Relaxed structures from a DFT study of SiHCl2 adsorbed on Mo/Si-terminated tetragonal MoSi2(110)

They can include metastable forms and reference structures, such as a clean host or a free molecule. Learned potentials proposed many of the starting structures, and made any amorphous part.

A slab (Cl2HMo28Si57), relaxed in rev-vdW-DF2 with the first 42 atoms held:
88
Lattice="12.0174 0 0 -6.0044 10.4182 0 0 0 22.5" pbc="T T F"
Si 10.746 0.245 6
Mo 8.155 0.744 6
Si 5.564 1.243 6
Si 3.021 1.733 6
Mo 0.43 2.232 6
Si 9.857 2.732 6
Si 7.314 3.222 6
Mo 4.723 3.721 6
Si 2.132 4.22 6
Si -0.411 4.71 6
Mo -3.002 5.209 6
Si 6.424 5.708 6
Si 3.881 6.198 6
Mo 1.29 6.697 6
Si -1.301 7.197 6
Si -3.844 7.686 6
Mo 5.583 8.186 6
Si 2.992 8.685 6
Si 0.449 9.175 6
Mo -2.142 9.674 6
Si -4.733 10.173 6
Mo 0 0 8.274
Si 9.426 0.499 8.274
Si 6.884 0.989 8.274
Mo 4.293 1.488 8.274
Si 1.702 1.988 8.274
Si -0.841 2.477 8.274
Mo 8.585 2.977 8.274
Si 5.994 3.476 8.274
Si 3.451 3.966 8.274
Mo 0.86 4.465 8.274
Si -1.731 4.964 8.274
Si 7.744 5.454 8.274
Mo 5.153 5.953 8.274
Si 2.562 6.452 8.274
Si 0.019 6.942 8.274
Mo -2.572 7.441 8.274
Si 6.854 7.941 8.274
Si 4.312 8.431 8.274
Mo 1.721 8.93 8.274
Si -0.871 9.429 8.274
Si -3.413 9.919 8.274
Mo 8.157 0.76 10.531
Mo 0.434 2.238 10.514
Mo 4.724 3.735 10.539
Si -0.388 4.709 10.538
Mo -2.992 5.207 10.495
Si 6.387 5.723 10.516
Mo 1.289 6.7 10.524
Mo 5.57 8.186 10.512
Mo -2.146 9.647 10.549
Si 10.744 0.252 10.566
Si 5.561 1.233 10.577
Si 3.025 1.729 10.575
Si 9.863 2.729 10.578
Si 7.312 3.209 10.574
Si 2.144 4.219 10.574
Si 3.865 6.207 10.586
Si -1.294 7.191 10.572
Si -3.848 7.683 10.562
Si 2.989 8.691 10.573
Si 0.446 9.177 10.583
Si -4.731 10.178 10.572
Si 7.679 5.408 12.588
Mo -0.004 0.011 12.717
Mo 4.289 1.47 12.729
Mo 0.878 4.479 12.713
Si -1.65 4.971 12.723
Mo 1.719 8.934 12.726
Si 9.403 0.487 12.842
Si 6.921 0.984 12.845
Si 1.683 2.005 12.834
Si -0.798 2.487 12.824
Mo 8.606 3.029 12.773
Si 5.948 3.433 12.835
Mo 5.208 5.975 12.771
Si 2.539 6.464 12.845
Mo -2.661 7.323 12.81
Si 6.842 8.013 12.772
Si 4.334 8.448 12.839
Si 3.507 3.964 12.872
Si 0.047 6.943 12.873
Si -0.924 9.399 12.887
Si -3.388 9.909 12.874
Si -3.442 6.322 14.983
Cl 8.799 4.021 15.242
Cl 6.272 6.176 15.262
H -3.213 6.57 16.448

A slab (Cl2HMo28Si57), relaxed in rev-vdW-DF2 with the first 42 atoms held:
88
Lattice="12.0174 0 0 -6.0044 10.4182 0 0 0 22.5" pbc="T T F"
Si 10.746 0.245 6
Mo 8.155 0.744 6
Si 5.564 1.243 6
Si 3.021 1.733 6
Mo 0.43 2.232 6
Si 9.857 2.732 6
Si 7.314 3.222 6
Mo 4.723 3.721 6
Si 2.132 4.22 6
Si -0.411 4.71 6
Mo -3.002 5.209 6
Si 6.424 5.708 6
Si 3.881 6.198 6
Mo 1.29 6.697 6
Si -1.301 7.197 6
Si -3.844 7.686 6
Mo 5.583 8.186 6
Si 2.992 8.685 6
Si 0.449 9.175 6
Mo -2.142 9.674 6
Si -4.733 10.173 6
Mo 0 0 8.274
Si 9.426 0.499 8.274
Si 6.884 0.989 8.274
Mo 4.293 1.488 8.274
Si 1.702 1.988 8.274
Si -0.841 2.477 8.274
Mo 8.585 2.977 8.274
Si 5.994 3.476 8.274
Si 3.451 3.966 8.274
Mo 0.86 4.465 8.274
Si -1.731 4.964 8.274
Si 7.744 5.454 8.274
Mo 5.153 5.953 8.274
Si 2.562 6.452 8.274
Si 0.019 6.942 8.274
Mo -2.572 7.441 8.274
Si 6.854 7.941 8.274
Si 4.312 8.431 8.274
Mo 1.721 8.93 8.274
Si -0.871 9.429 8.274
Si -3.413 9.919 8.274
Mo 8.157 0.746 10.52
Mo 0.431 2.231 10.523
Si 7.338 3.219 10.528
Mo 4.722 3.719 10.507
Si 2.109 4.227 10.531
Mo -2.996 5.212 10.513
Mo 1.285 6.703 10.514
Mo 5.58 8.165 10.544
Mo -2.139 9.693 10.532
Si 10.748 0.236 10.578
Si 5.566 1.243 10.582
Si 3.02 1.732 10.585
Si 9.868 2.729 10.569
Si -0.42 4.715 10.568
Si 6.434 5.703 10.568
Si 3.867 6.196 10.569
Si -1.303 7.206 10.568
Si -3.845 7.691 10.579
Si 2.993 8.684 10.581
Si 0.449 9.18 10.572
Si -4.735 10.168 10.576
Mo 8.598 2.993 12.71
Si 6.075 3.473 12.69
Si 3.378 3.997 12.699
Mo 0.855 4.48 12.71
Mo -2.568 7.455 12.724
Mo 1.718 8.936 12.729
Mo 6.011 10.401 12.732
Si 9.401 0.507 12.841
Si 6.926 0.986 12.833
Mo 4.304 1.552 12.782
Si 1.657 1.987 12.838
Si -0.802 2.471 12.844
Si -1.762 4.979 12.832
Si 7.789 5.464 12.839
Mo 5.136 5.853 12.773
Si 2.522 6.468 12.848
Si 0.033 6.947 12.826
Si -0.895 9.447 12.841
Si -3.383 9.926 12.835
Si 6.807 7.915 12.88
Si 4.345 8.395 12.878
Si 5.032 4.898 15.086
Cl 4.444 2.576 15.214
Cl 6.824 4.729 16.194
H 4.032 5.224 16.157

A slab (Cl2HMo28Si57), relaxed in rev-vdW-DF2 with the first 42 atoms held:
88
Lattice="12.0174 0 0 -6.0044 10.4182 0 0 0 22.5" pbc="T T F"
Si 10.746 0.245 6
Mo 8.155 0.744 6
Si 5.564 1.243 6
Si 3.021 1.733 6
Mo 0.43 2.232 6
Si 9.857 2.732 6
Si 7.314 3.222 6
Mo 4.723 3.721 6
Si 2.132 4.22 6
Si -0.411 4.71 6
Mo -3.002 5.209 6
Si 6.424 5.708 6
Si 3.881 6.198 6
Mo 1.29 6.697 6
Si -1.301 7.197 6
Si -3.844 7.686 6
Mo 5.583 8.186 6
Si 2.992 8.685 6
Si 0.449 9.175 6
Mo -2.142 9.674 6
Si -4.733 10.173 6
Mo 0 0 8.274
Si 9.426 0.499 8.274
Si 6.884 0.989 8.274
Mo 4.293 1.488 8.274
Si 1.702 1.988 8.274
Si -0.841 2.477 8.274
Mo 8.585 2.977 8.274
Si 5.994 3.476 8.274
Si 3.451 3.966 8.274
Mo 0.86 4.465 8.274
Si -1.731 4.964 8.274
Si 7.744 5.454 8.274
Mo 5.153 5.953 8.274
Si 2.562 6.452 8.274
Si 0.019 6.942 8.274
Mo -2.572 7.441 8.274
Si 6.854 7.941 8.274
Si 4.312 8.431 8.274
Mo 1.721 8.93 8.274
Si -0.871 9.429 8.274
Si -3.413 9.919 8.274
Si 10.762 0.241 10.527
Mo 8.131 0.747 10.489
Mo 0.435 2.224 10.526
Mo 4.727 3.717 10.516
Mo 9.016 5.199 10.53
Mo 1.295 6.714 10.532
Mo 5.594 8.189 10.524
Mo -2.146 9.676 10.532
Si 5.555 1.243 10.565
Si 3.016 1.735 10.58
Si 9.853 2.74 10.562
Si 7.308 3.224 10.578
Si 2.135 4.218 10.567
Si -0.406 4.721 10.568
Si 6.434 5.704 10.571
Si 3.885 6.188 10.569
Si -1.301 7.201 10.575
Si -3.845 7.685 10.583
Si 2.987 8.681 10.562
Si 0.441 9.176 10.579
Si -4.722 10.171 10.575
Si 9.405 0.506 12.602
Mo 4.284 1.482 12.724
Mo 0.872 4.479 12.717
Mo 5.166 5.931 12.717
Mo -2.569 7.452 12.728
Mo 11.889 0.021 12.8
Si 6.875 0.991 12.808
Si -0.785 2.535 12.785
Mo 8.628 2.934 12.772
Si 5.979 3.448 12.84
Si 3.479 3.951 12.827
Si -1.741 5.001 12.832
Si 2.554 6.435 12.826
Si 0.05 6.948 12.841
Si 4.347 8.354 12.778
Mo 1.779 8.957 12.776
Si 1.658 1.99 12.882
Si 7.782 5.46 12.851
Si 6.822 7.948 12.885
Si -0.884 9.439 12.852
Si -3.416 9.921 12.86
Si 10.673 0.26 15.011
Cl 9.441 2.2 15.28
Cl 2.796 9.332 15.271
H 11.035 0.181 16.467

A slab (Cl2HMo28Si57), relaxed in rev-vdW-DF2 with the first 42 atoms held:
88
Lattice="12.0174 0 0 -6.0044 10.4182 0 0 0 22.5" pbc="T T F"
Si 10.746 0.245 6
Mo 8.155 0.744 6
Si 5.564 1.243 6
Si 3.021 1.733 6
Mo 0.43 2.232 6
Si 9.857 2.732 6
Si 7.314 3.222 6
Mo 4.723 3.721 6
Si 2.132 4.22 6
Si -0.411 4.71 6
Mo -3.002 5.209 6
Si 6.424 5.708 6
Si 3.881 6.198 6
Mo 1.29 6.697 6
Si -1.301 7.197 6
Si -3.844 7.686 6
Mo 5.583 8.186 6
Si 2.992 8.685 6
Si 0.449 9.175 6
Mo -2.142 9.674 6
Si -4.733 10.173 6
Mo 0 0 8.274
Si 9.426 0.499 8.274
Si 6.884 0.989 8.274
Mo 4.293 1.488 8.274
Si 1.702 1.988 8.274
Si -0.841 2.477 8.274
Mo 8.585 2.977 8.274
Si 5.994 3.476 8.274
Si 3.451 3.966 8.274
Mo 0.86 4.465 8.274
Si -1.731 4.964 8.274
Si 7.744 5.454 8.274
Mo 5.153 5.953 8.274
Si 2.562 6.452 8.274
Si 0.019 6.942 8.274
Mo -2.572 7.441 8.274
Si 6.854 7.941 8.274
Si 4.312 8.431 8.274
Mo 1.721 8.93 8.274
Si -0.871 9.429 8.274
Si -3.413 9.919 8.274
Mo 8.153 0.725 10.531
Mo 0.432 2.253 10.544
Mo 4.728 3.715 10.512
Mo 9.01 5.206 10.515
Si 3.904 6.191 10.529
Mo 1.291 6.699 10.507
Si -1.325 7.199 10.53
Mo 5.582 8.186 10.524
Mo -2.144 9.674 10.519
Si 10.748 0.249 10.576
Si 5.565 1.238 10.571
Si 3.019 1.735 10.581
Si 9.857 2.727 10.58
Si 7.315 3.212 10.569
Si 2.143 4.222 10.568
Si -0.423 4.716 10.569
Si 6.433 5.703 10.568
Si -3.855 7.689 10.569
Si 2.995 8.686 10.583
Si 0.448 9.174 10.584
Si -4.736 10.182 10.577
Mo 0.002 0.015 12.731
Mo 4.295 1.484 12.728
Mo 8.58 2.96 12.725
Mo 5.156 5.937 12.711
Si 2.634 6.424 12.692
Si -0.064 6.941 12.698
Mo -2.586 7.43 12.71
Si 9.393 0.492 12.839
Si 6.906 0.972 12.838
Si 5.979 3.47 12.825
Si 3.493 3.947 12.835
Mo 0.88 4.563 12.773
Si 7.775 5.442 12.833
Si 6.814 7.947 12.845
Si 4.354 8.433 12.841
Mo 1.706 8.867 12.781
Si -0.915 9.43 12.83
Si -3.392 9.912 12.836
Si 1.668 2.024 12.88
Si -0.794 2.499 12.879
Si -1.773 4.956 12.852
Si 1.119 5.491 15.09
Cl 1.442 7.867 15.212
Cl 2.845 4.982 16.2
H 0.069 5.561 16.16
